Relaxed structures from a DFT study of the Ir vacancy at the 1/2⟨110⟩ edge dislocation in Ir (Fm-3m)

They can include metastable forms and reference structures, such as a clean host or a free molecule. Learned potentials proposed many of the starting structures, and made any amorphous part.

The defect in the perfect supercell (Ir287), relaxed in PBEsol with the first 50 atoms held:
287
Lattice="21.6691 0 0 10.8345 19.9043 0 0 0 9.383" pbc="T T T"
Ir 5.417 6.635 0
Ir 8.126 6.635 0
Ir 10.835 6.635 0
Ir 13.543 6.635 0
Ir 9.48 2.212 0.782
Ir 17.606 8.846 0.782
Ir 20.315 8.846 0.782
Ir 23.023 8.846 0.782
Ir 20.315 15.481 0.782
Ir 8.126 4.423 1.564
Ir 10.835 4.423 1.564
Ir 18.96 11.058 1.564
Ir 21.669 11.058 1.564
Ir 9.48 0 2.346
Ir 6.772 6.635 2.346
Ir 9.48 6.635 2.346
Ir 12.189 6.635 2.346
Ir 20.315 13.27 2.346
Ir 16.252 8.846 3.128
Ir 18.96 8.846 3.128
Ir 21.669 8.846 3.128
Ir 24.378 8.846 3.128
Ir 9.48 4.423 3.91
Ir 20.315 11.058 3.91
Ir 20.315 17.693 3.91
Ir 5.417 6.635 4.692
Ir 8.126 6.635 4.692
Ir 10.835 6.635 4.692
Ir 13.543 6.635 4.692
Ir 9.48 2.212 5.473
Ir 17.606 8.846 5.473
Ir 20.315 8.846 5.473
Ir 23.023 8.846 5.473
Ir 20.315 15.481 5.473
Ir 8.126 4.423 6.255
Ir 10.835 4.423 6.255
Ir 18.96 11.058 6.255
Ir 21.669 11.058 6.255
Ir 9.48 0 7.037
Ir 6.772 6.635 7.037
Ir 9.48 6.635 7.037
Ir 12.189 6.635 7.037
Ir 20.315 13.27 7.037
Ir 16.252 8.846 7.819
Ir 18.96 8.846 7.819
Ir 21.669 8.846 7.819
Ir 24.378 8.846 7.819
Ir 9.48 4.423 8.601
Ir 20.315 11.058 8.601
Ir 20.315 17.693 8.601
Ir 5.414 0 0.001
Ir 8.125 -0.001 -0.001
Ir 10.836 -0.002 -0.001
Ir 13.546 0.001 0.002
Ir 16.253 6.633 0.001
Ir 18.961 6.634 0.001
Ir 21.668 6.634 0.002
Ir 24.377 6.633 0.001
Ir 16.25 13.271 0
Ir 18.961 13.27 -0.001
Ir 21.669 13.27 0
Ir 24.38 13.271 0
Ir 13.535 19.899 0.002
Ir 27.094 19.899 0.002
Ir 1.349 2.204 0.78
Ir 4.062 2.21 0.782
Ir 6.77 2.211 0.783
Ir 12.189 2.211 0.783
Ir 14.898 2.21 0.783
Ir 17.611 2.203 0.779
Ir 20.314 2.205 0.778
Ir 6.772 8.847 0.781
Ir 9.48 8.847 0.78
Ir 12.189 8.847 0.782
Ir 14.897 8.845 0.782
Ir 25.732 8.846 0.782
Ir 9.48 15.513 0.762
Ir 12.169 15.495 0.771
Ir 14.89 15.485 0.78
Ir 17.604 15.481 0.781
Ir 23.026 15.481 0.782
Ir 25.739 15.484 0.78
Ir 28.461 15.496 0.772
Ir 10.813 17.693 1.529
Ir 29.815 17.694 1.534
Ir 2.702 4.412 1.561
Ir 5.416 4.423 1.564
Ir 13.545 4.423 1.564
Ir 16.258 4.411 1.561
Ir 18.962 4.421 1.566
Ir 21.668 4.421 1.566
Ir 8.126 11.059 1.562
Ir 10.834 11.059 1.562
Ir 13.542 11.06 1.562
Ir 16.251 11.058 1.564
Ir 24.379 11.058 1.564
Ir 27.088 11.06 1.562
Ir 13.529 17.695 1.57
Ir 16.249 17.693 1.566
Ir 18.959 17.692 1.564
Ir 21.67 17.693 1.564
Ir 24.381 17.693 1.567
Ir 27.1 17.695 1.573
Ir 4.058 -0.002 2.345
Ir 6.771 0 2.346
Ir 12.19 0 2.345
Ir 14.902 -0.001 2.345
Ir 4.062 6.633 2.346
Ir 14.899 6.632 2.346
Ir 17.607 6.632 2.346
Ir 20.315 6.631 2.349
Ir 23.023 6.631 2.346
Ir 9.48 13.28 2.342
Ir 12.185 13.276 2.344
Ir 14.895 13.272 2.344
Ir 17.606 13.27 2.345
Ir 23.025 13.27 2.345
Ir 25.735 13.271 2.345
Ir 28.445 13.275 2.344
Ir 12.186 19.901 2.341
Ir 28.443 19.901 2.341
Ir 31.149 19.888 2.33
Ir 2.708 2.209 3.13
Ir 5.416 2.21 3.128
Ir 8.126 2.212 3.128
Ir 10.835 2.212 3.128
Ir 13.544 2.21 3.128
Ir 16.253 2.209 3.13
Ir 18.962 2.206 3.124
Ir 21.668 2.207 3.124
Ir 5.418 8.849 3.128
Ir 8.127 8.849 3.126
Ir 10.833 8.848 3.126
Ir 13.542 8.849 3.128
Ir 10.829 15.488 3.128
Ir 13.538 15.483 3.124
Ir 16.25 15.482 3.127
Ir 18.96 15.481 3.127
Ir 21.669 15.481 3.127
Ir 24.379 15.482 3.126
Ir 27.091 15.484 3.125
Ir 29.8 15.487 3.13
Ir 4.062 4.421 3.909
Ir 6.77 4.423 3.91
Ir 12.19 4.422 3.91
Ir 14.899 4.421 3.91
Ir 17.607 4.421 3.911
Ir 20.315 4.41 3.917
Ir 23.023 4.421 3.912
Ir 6.772 11.06 3.907
Ir 9.48 11.071 3.902
Ir 12.188 11.06 3.908
Ir 14.896 11.06 3.91
Ir 17.605 11.059 3.909
Ir 23.024 11.058 3.909
Ir 25.733 11.06 3.91
Ir 12.179 17.693 3.91
Ir 14.897 17.693 3.91
Ir 17.605 17.693 3.909
Ir 23.025 17.692 3.91
Ir 25.733 17.692 3.909
Ir 28.451 17.693 3.909
Ir 31.149 17.693 3.91
Ir 5.416 -0.001 4.693
Ir 8.126 0.001 4.692
Ir 10.835 0 4.692
Ir 13.545 -0.001 4.692
Ir 16.253 6.632 4.691
Ir 18.962 6.632 4.693
Ir 21.668 6.632 4.693
Ir 24.376 6.632 4.691
Ir 8.127 13.274 4.695
Ir 10.834 13.275 4.696
Ir 13.542 13.272 4.689
Ir 16.251 13.271 4.691
Ir 18.96 13.27 4.691
Ir 21.67 13.27 4.691
Ir 24.379 13.271 4.691
Ir 27.087 13.272 4.689
Ir 10.83 19.898 4.69
Ir 13.539 19.902 4.694
Ir 27.091 19.902 4.696
Ir 29.801 19.897 4.691
Ir 1.351 2.206 5.476
Ir 4.06 2.209 5.474
Ir 6.77 2.211 5.474
Ir 12.19 2.211 5.475
Ir 14.9 2.209 5.475
Ir 17.61 2.205 5.476
Ir 20.315 2.201 5.478
Ir 6.772 8.85 5.473
Ir 9.48 8.85 5.47
Ir 12.188 8.849 5.473
Ir 14.896 8.849 5.473
Ir 25.733 8.848 5.473
Ir 9.481 15.497 5.489
Ir 12.186 15.484 5.478
Ir 14.893 15.482 5.475
Ir 17.606 15.481 5.474
Ir 23.024 15.481 5.473
Ir 25.737 15.483 5.475
Ir 28.444 15.484 5.479
Ir 13.53 17.69 6.246
Ir 27.101 17.69 6.249
Ir 2.707 4.42 6.257
Ir 5.416 4.423 6.255
Ir 13.544 4.423 6.255
Ir 16.253 4.421 6.257
Ir 18.961 4.421 6.257
Ir 21.669 4.422 6.257
Ir 8.127 11.059 6.254
Ir 10.833 11.06 6.253
Ir 13.537 11.07 6.258
Ir 16.25 11.059 6.256
Ir 24.379 11.059 6.255
Ir 27.093 11.07 6.258
Ir 10.815 17.692 6.285
Ir 16.249 17.693 6.252
Ir 18.96 17.692 6.255
Ir 21.671 17.693 6.256
Ir 24.381 17.693 6.253
Ir 29.817 17.692 6.291
Ir 6.769 0 7.037
Ir 12.191 0 7.038
Ir 4.063 6.635 7.037
Ir 14.898 6.636 7.038
Ir 17.606 6.634 7.037
Ir 20.314 6.634 7.039
Ir 23.023 6.634 7.038
Ir 9.481 13.276 7.041
Ir 12.184 13.278 7.04
Ir 14.897 13.271 7.036
Ir 17.606 13.27 7.037
Ir 23.025 13.27 7.037
Ir 25.733 13.271 7.037
Ir 28.446 13.277 7.04
Ir 12.169 19.89 7.047
Ir 14.89 19.901 7.039
Ir 25.74 19.9 7.039
Ir 28.461 19.89 7.048
Ir 31.15 19.872 7.057
Ir 2.704 2.207 7.821
Ir 5.415 2.21 7.819
Ir 8.126 2.211 7.819
Ir 10.834 2.211 7.82
Ir 13.545 2.21 7.819
Ir 16.257 2.206 7.821
Ir 18.966 2.205 7.821
Ir 21.665 2.206 7.821
Ir 5.418 8.848 7.818
Ir 8.127 8.847 7.817
Ir 10.834 8.847 7.818
Ir 13.542 8.848 7.818
Ir 10.815 15.512 7.829
Ir 13.535 15.486 7.817
Ir 16.249 15.48 7.818
Ir 18.959 15.483 7.82
Ir 21.67 15.482 7.82
Ir 24.381 15.481 7.818
Ir 27.095 15.486 7.817
Ir 29.813 15.508 7.829
Ir 4.062 4.421 8.6
Ir 6.771 4.422 8.601
Ir 12.19 4.422 8.601
Ir 14.899 4.422 8.601
Ir 17.608 4.422 8.601
Ir 20.315 4.417 8.603
Ir 23.022 4.423 8.601
Ir 6.773 11.058 8.601
Ir 9.48 11.064 8.6
Ir 12.187 11.059 8.601
Ir 14.896 11.059 8.602
Ir 17.605 11.059 8.601
Ir 23.024 11.059 8.601
Ir 25.733 11.06 8.602
Ir 12.15 17.692 8.6
Ir 14.884 17.693 8.6
Ir 17.589 17.693 8.601
Ir 23.041 17.692 8.601
Ir 25.746 17.693 8.602
Ir 28.48 17.693 8.602
Ir 8.13 13.275 9.382
Ir 10.829 13.276 9.381
Ir 13.538 13.274 9.381
Ir 27.091 13.274 9.381
Ir 29.815 19.874 9.373
Ir 32.486 19.877 9.373
